Relaxed surfaces of OBi2Na6 (R-3)

Miller indices refer to the conventional cell with roughly a = 8.5 Å, c = 10.7 Å. A slab's termination, or an adsorbate's site, needn't be the most stable one. Unless it was free, the lattice is the bulk crystal's, which may come from another functional.

A (10-11) slab (6 Bi, 18 Na and 3 O atoms), relaxed in r2SCAN+rVV10 with the first 11 atoms held:
27
Lattice="6.0195 0 0 -0.063 6.0192 0 0 0 31.0906" pbc="T T F"
Bi 3.795 2.201 11.643
Bi 1.972 4.005 13.429
Na 0.865 0.958 13.652
Na 5.008 4.24 14.565
Na 3.998 1.096 14.693
O 5.893 0.125 15.545
Na 1.706 5.172 16.398
Na 0.697 2.028 16.525
Na 4.839 5.311 17.439
Bi 3.732 2.263 17.662
Bi 1.909 4.068 19.448
Na 1.709 0.947 7.727
Na 0.25 4.349 8.087
Bi 3.293 3.635 8.283
Na 4.582 0.829 8.551
O 0.446 0.183 9.421
Na 0.836 2.139 10.486
Na 2.13 5.444 10.585
Na 5.197 5.111 11.046
Na 0.507 1.158 20.044
Na 3.574 0.824 20.506
Na 4.869 4.13 20.605
O 5.322 0.067 21.67
Na 1.122 5.44 22.54
Bi 2.411 2.634 22.807
Na 5.454 1.919 23.004
Na 3.995 5.322 23.364

A (10-11) slab (6 Bi, 18 Na and 3 O atoms), relaxed in r2SCAN+rVV10 with the first 11 atoms held:
27
Lattice="6.0195 0 0 -0.063 6.0192 0 0 0 31.0906" pbc="T T F"
Bi 3.795 2.201 11.643
Bi 1.972 4.005 13.429
Na 0.865 0.958 13.652
Na 5.008 4.24 14.565
Na 3.998 1.096 14.693
O 5.893 0.125 15.545
Na 1.706 5.172 16.398
Na 0.697 2.028 16.525
Na 4.839 5.311 17.439
Bi 3.732 2.263 17.662
Bi 1.909 4.068 19.448
Na 1.658 0.935 7.711
Na 0.155 4.372 8.085
Bi 3.199 3.668 8.227
Na 4.531 0.888 8.567
O 0.388 0.205 9.424
Na 0.835 2.159 10.469
Na 2.078 5.445 10.569
Na 5.141 5.126 11.042
Na 0.564 1.142 20.049
Na 3.626 0.823 20.521
Na 4.87 4.109 20.621
O 5.38 0.044 21.666
Na 1.173 5.38 22.524
Bi 2.506 2.601 22.863
Na 5.55 1.897 23.006
Na 4.047 5.334 23.38

A (0001) slab (6 Bi, 18 Na and 3 O atoms), relaxed in r2SCAN+rVV10:
27
Lattice="8.4682 0 0 -4.2341 7.3337 0 0 0 24.2012" pbc="T T F"
Na -0.89 1.965 7.237
Na 2.977 5.58 7.237
Na -2.087 7.122 7.237
O 0 0 8.112
Bi 0 4.889 8.176
Bi 4.234 2.445 9.048
Na 6.542 0.188 9.45
Na 1.126 1.574 9.45
Na 5.034 5.571 9.45
Na -1.287 3.489 10.865
Na 1.857 4.475 10.865
Na -0.569 6.704 10.865
Bi 0 0 12.109
Bi 4.234 2.445 12.093
O 0 4.889 12.101
Na 0.569 3.074 13.336
Na -1.857 5.304 13.336
Na 1.287 6.29 13.336
Na 3.108 0.87 14.751
Na 6.16 2.256 14.751
Na 3.434 4.207 14.751
Bi 0 0 15.153
Bi 0 4.889 16.025
O 4.234 2.445 16.089
Na 5.124 0.479 16.964
Na 2.087 2.656 16.964
Na 5.491 4.198 16.964

A (10-14) slab (10 Bi, 30 Na and 5 O atoms), relaxed in r2SCAN+rVV10 with the first 17 atoms held:
45
Lattice="8.4682 0 0 0 10.3896 0 0 0 27.9587" pbc="T T F"
Na 3.592 9.197 11.982
Na 1.289 1.146 12.367
Bi 0 4.813 12.508
Na 6.536 0.099 12.743
Na 6.166 7.095 12.737
Bi 4.234 2.382 12.972
Na 2.945 6.048 13.113
Na 0.642 8.387 13.498
O 0 0.146 13.979
Na 7.826 2.295 14.46
Na 5.523 4.634 14.846
Bi 4.234 8.3 14.987
Na 1.932 0.193 15.215
Na 2.302 3.587 15.222
Bi 0 5.869 15.45
Na 7.179 9.535 15.591
Na 4.877 1.485 15.977
Na 1.727 3.81 7.307
Na 6.832 2.519 7.708
Bi 4.522 4.571 8.234
Na 1.243 0.986 8.841
O 0.238 3.121 8.794
Na 7.79 5.24 9.177
Na 5.555 7.783 9.745
Bi 4.351 1.818 9.86
Na 2.451 6.97 10.127
Na 1.905 3.662 10.325
Bi 8.424 9.005 10.358
Na 7.389 2.318 10.548
Na 5.053 4.942 11.233
O 4.262 7.093 11.503
O 4.206 3.588 16.456
Na 3.415 5.74 16.726
Na 1.079 8.364 17.41
Bi 0.044 1.676 17.601
Na 6.563 7.02 17.634
Na 6.017 3.712 17.831
Bi 4.117 8.864 18.099
Na 2.913 2.898 18.214
Na 0.678 5.442 18.781
Na 7.225 9.696 19.118
O 8.23 7.561 19.164
Bi 3.947 6.11 19.724
Na 1.637 8.163 20.25
Na 6.741 6.872 20.651

A (01-12) slab (6 Bi, 18 Na and 3 O atoms), relaxed in r2SCAN+rVV10 with the first 9 atoms held:
27
Lattice="6.0195 0 0 0 8.4682 0 0 0 27.1249" pbc="T T F"
Na 0.865 1.932 11.688
Na 1.769 7.179 12.337
O 5.893 0 12.428
Na 3.998 1.289 12.519
Na 4.902 6.536 13.168
Bi 1.972 4.234 13.697
Na 0.697 0.642 14.471
Na 5.008 3.592 14.664
Bi 3.732 0 15.437
Na 0.682 6.153 7.296
Na 1.085 2.596 7.631
O 5.77 4.299 8.138
Na 3.95 5.617 8.502
Na 4.357 2.526 8.715
Bi 2.286 8.395 8.974
Na 0.807 4.756 10.1
Na 5.34 8.016 10.31
Bi 3.827 4.203 11.26
Na 0.698 6.196 16.411
Na 3.819 5.542 16.555
Na 1.674 3.328 16.832
O 5.582 4.137 16.797
Na 5.058 2.005 17.341
Bi 2.333 0.405 18.179
Na 5.459 4.607 18.994
Bi 2.336 6.047 19.379
Na 5.207 7.769 19.572

A (2-1-13) slab (8 Bi, 24 Na and 4 O atoms), relaxed in r2SCAN+rVV10 with the first 12 atoms held:
36
Lattice="6.0195 0 0 0.063 13.4034 0 0 0 25.567" pbc="T T F"
Bi 2.287 3.691 10.759
Na 2.084 6.916 11.108
Na 1.012 0.041 11.172
Na 4.313 1.277 12.816
Na 5.386 8.152 12.751
Bi 4.11 4.502 13.165
Na 5.28 11.42 13.229
O 0.189 0.084 13.313
Na 1.18 2.151 13.398
Bi 2.35 9.07 13.462
Na 2.147 12.294 13.811
Na 1.075 5.419 13.875
Na 4.358 2.494 6.414
O 5.925 1.725 7.69
Na 0.56 3.883 7.735
Na 5.546 12.84 7.699
Bi 2.62 11.277 7.99
Bi 3.37 5.143 8.182
Na 1.911 1.012 8.252
Na 1.301 7.982 8.358
Na 4.835 2.118 9.578
Na 4.604 9.305 9.619
Na 5.414 5.951 10.433
O 0.279 8.064 10.439
Bi 4.027 12.426 10.567
Na 1.29 10.139 10.659
Na 4.222 6.706 15.132
Na 5.69 0.323 15.529
Na 0.968 8.002 16.032
Bi 2.649 1.536 16.143
Na 5.058 3.642 16.068
O 0.056 5.769 16.171
Bi 3.913 9.597 16.159
Na 1.747 4.475 16.869
Na 2.712 12.179 17.478
Na 5.019 6.747 17.879
